Relaxed structures from a DFT study of TaB2 (P6/mmm)

They can include metastable forms and reference structures, such as a clean host or a free molecule. Learned potentials proposed many of the starting structures, and made any amorphous part.

A crystal (2 B and 1 Ta atoms), relaxed in rev-vdW-DF2:
3
Lattice="3.0915 0 0 -1.5458 2.6773 0 0 0 3.3196" pbc="T T T"
Ta 0 0 0
B 1.546 0.892 1.66
B 0 1.785 1.66
